Relaxed structures from a DFT study of a free-standing 1.27 nm diameter [100] nanowire of CoAl (Pm-3m); 32 atoms per repeat

They can include metastable forms, forms that only their symmetry keeps from distorting, and reference structures, such as a clean host or a free molecule. Many lattices were held, and may come from another functional.

A wire (16 Al and 16 Co atoms), relaxed in PBEsol:
32
Lattice="2.8232 0 0 0 22.6 0 0 -11.3 19.5722" pbc="T F F"
Al 1.412 4.083 4.281
Al 1.412 7.217 4.281
Co 0 5.65 5.473
Co 0 2.819 5.671
Co 0 8.481 5.671
Al 1.412 1.323 6.937
Al 1.412 9.977 6.937
Al 1.412 4.247 6.97
Al 1.412 7.053 6.97
Co 0 2.872 8.366
Co 0 5.65 8.367
Co 0 8.428 8.366
Co 0 0.167 8.494
Co 0 11.133 8.494
Al 1.412 1.516 9.786
Al 1.412 4.247 9.786
Al 1.412 7.053 9.786
Al 1.412 9.784 9.786
Co 0 0.167 11.078
Co 0 11.133 11.078
Co 0 2.872 11.207
Co 0 5.65 11.205
Co 0 8.428 11.207
Al 1.412 1.323 12.635
Al 1.412 4.247 12.602
Al 1.412 7.053 12.602
Al 1.412 9.977 12.635
Co 0 2.819 13.901
Co 0 8.481 13.901
Co 0 5.65 14.1
Al 1.412 4.083 15.292
Al 1.412 7.217 15.292

A wire (16 Al and 16 Co atoms, net moment 5.1 μB), relaxed in PBEsol:
32
Lattice="2.8232 0 0 0 22.6 0 0 -11.3 19.5722" pbc="T F F"
Al 1.412 4.064 4.313
Al 1.412 7.236 4.313
Co 0 5.65 5.488
Co 0 2.788 5.708
Co 0 8.512 5.708
Al 1.412 1.295 6.993
Al 1.412 4.24 6.983
Al 1.412 7.06 6.983
Al 1.412 10.005 6.993
Co 0 2.853 8.379
Co 0 5.65 8.372
Co 0 8.447 8.379
Co 0 0.009 8.586
Co 0 11.291 8.586
Al 1.412 1.502 9.786
Al 1.412 4.243 9.786
Al 1.412 7.057 9.786
Al 1.412 9.798 9.786
Co 0 0.009 10.986
Co 0 11.291 10.986
Co 0 2.853 11.193
Co 0 5.65 11.2
Co 0 8.447 11.193
Al 1.412 1.295 12.58
Al 1.412 4.24 12.589
Al 1.412 7.06 12.589
Al 1.412 10.005 12.579
Co 0 2.788 13.864
Co 0 8.512 13.864
Co 0 5.65 14.084
Al 1.412 4.064 15.259
Al 1.412 7.236 15.259
